Ba2Pd7AlP3 (I-4m2)

Ba2Pd7AlP3 was built from Ca2Pd7AlP3 (I-4m2; itself a constructed crystal) by replacing Ca by Ba.

How was it computed?
The geometry is from r2SCAN (VASP, 520 eV cutoff) under symmetry constraints. Values from PBEsol (VASP) and the machine-learned potential PET-OMat-S follow a separate relaxation.

Computing times, on virtual CPUs of a shared Intel Xeon server
Method | k-points | One run
r2SCAN (VASP) | 8×8×8 | 4.5 min on 8 CPUs
PBEsol (VASP) | 8×8×8 | 4.1 min on 4 CPUs
OFR2 (VASP) | 8×8×8 | 4.2 min on 6 CPUs
PET-OMat-S | n/a | under 1 s on 1 CPU
One run is the wall time to compute the 13-atom cell from scratch, at fixed geometry with those k-points, plus any analysis of its bands, orbitals and charges, which differs between methods.

The formation energy's elemental references include orthorhombic P. The density of states is a broadened average over interpolated bands, and can be 20% or more from the value at the Fermi level itself.

Where are the atoms?
The crystal is tetragonal (I-4m2). Its primitive cell in extended XYZ format, in Å:
13
Lattice="0 -4.2711 0 -4.2711 0 0 2.1355 -2.1355 -13.2261" pbc="T T T"
Al -2.136 -2.136 0
P 0 -2.136 -6.613
P -2.136 -2.136 -10.324
P 0 -4.271 -2.902
Ba -2.136 -2.136 -4.264
Ba 0 -4.271 -8.962
Pd 0 0 0
Pd -2.136 -2.136 -7.754
Pd 0 -4.271 -5.472
Pd 0 -2.136 -11.571
Pd 0 -2.136 -1.655
Pd -2.136 -4.271 -11.556
Pd -2.136 -4.271 -1.67

What does the calculation predict?
Formation energy (eV/atom): r2SCAN gives −0.824, PBEsol gives −0.807, PET-OMat-S gives −0.759
Volume per atom (Å³): r2SCAN gives 18.56, PBEsol gives 17.96, PET-OMat-S gives 19.05
Bulk modulus (GPa): PET-OMat-S gives 71
Density of states within 0.4 eV of E_F (states/eV per atom): r2SCAN gives 0.47, PBEsol gives 0.48

It has no band gap in r2SCAN, and the states at the Fermi level are mainly Pd d.

What is known of its stability?
At 0 K, PET-OMat-S finds a vibration that is very soft or unstable.